Relaxed crystal structures

Cu2ZnSiTe4 (Pmn21), relaxed in r2SCAN:
{"group": "Pmn2_1", "cell": {"a": 8.401, "b": 7.285, "c": 6.947}, "sites": [["Cu", "4b", 0.2517, 0.172, 0], ["Zn", "2a", 0, 0.6548, -0.0059], ["Si", "2a", 0, 0.3328, 0.4942], ["Te", "2a", 0, 0.317, 0.8616], ["Te", "2a", 0, 0.6623, 0.3767], ["Te", "4b", 0.2436, 0.16, 0.3686]]}

Cu2ZnTiTe4 (Pmn21), relaxed in r2SCAN:
{"group": "Pmn2_1", "cell": {"a": 8.522, "b": 7.35, "c": 7.046}, "sites": [["Cu", "4b", 0.2503, 0.1694, 0], ["Zn", "2a", 0, 0.6627, -0.0047], ["Ti", "2a", 0, 0.3331, 0.4932], ["Te", "2a", 0, 0.3234, 0.8668], ["Te", "2a", 0, 0.6716, 0.373], ["Te", "4b", 0.25, 0.1589, 0.3657]]}

CuGaSi2P4 (Pmn21), relaxed in r2SCAN:
{"group": "Pmn2_1", "cell": {"a": 7.366, "b": 6.486, "c": 6.159}, "sites": [["Si", "4b", 0.2498, 0.1588, 0], ["Ga", "2a", 0, 0.6731, 0.0018], ["Cu", "2a", 0, 0.3328, 0.5072], ["P", "2a", 0, 0.3295, 0.8725], ["P", "2a", 0, 0.6637, 0.3866], ["P", "4b", 0.2408, 0.1636, 0.3689]]}

Cu3VO4 (Pmn21), relaxed in r2SCAN:
{"group": "Pmn2_1", "cell": {"a": 6.136, "b": 5.222, "c": 5.54}, "sites": [["Cu", "4b", 0.2054, 0.1918, 0], ["Cu", "2a", 0, 0.6304, 0.0016], ["V", "2a", 0, 0.3294, 0.4329], ["O", "2a", 0, 0.3217, 0.7473], ["O", "2a", 0, 0.655, 0.3534], ["O", "4b", 0.2431, 0.1705, 0.347]]}

Cu3VSe4 (Pmn21), relaxed in r2SCAN:
{"group": "Pmn2_1", "cell": {"a": 7.872, "b": 5.569, "c": 7.776}, "sites": [["Cu", "4b", 0.252, 0.2657, 0.245], ["Cu", "2a", 0, 0.7578, -0.014], ["V", "2a", 0, 0.2561, -0.0034], ["Se", "2a", 0, 0.5018, 0.241], ["Se", "2a", 0, 0.4797, 0.7418], ["Se", "4b", 0.2442, 0.0274, -0.0133]]}

BiCu2SbSe4 (Pmn21), relaxed in r2SCAN:
{"group": "Pmn2_1", "cell": {"a": 8.037, "b": 8.639, "c": 6.426}, "sites": [["Cu", "4b", 0.2488, 0.8536, 0.751], ["Sb", "2a", 0, 0.6937, 0.239], ["Bi", "2a", 0, 0.3209, 0.74], ["Se", "2a", 0, 0.7248, 0.6364], ["Se", "2a", 0, 0.2736, 0.147], ["Se", "4b", 0.2462, 0.8832, 0.1229]]}

Cu3PSe3S (Pmn21), relaxed in r2SCAN:
{"group": "Pmn2_1", "cell": {"a": 7.588, "b": 6.591, "c": 6.254}, "sites": [["Cu", "4b", 0.2401, 0.1831, 0], ["Cu", "2a", 0, 0.6352, -0.0063], ["P", "2a", 0, 0.325, 0.5077], ["S", "2a", 0, 0.3212, 0.8448], ["Se", "2a", 0, 0.6442, 0.3768], ["Se", "4b", 0.2442, 0.1661, 0.3806]]}
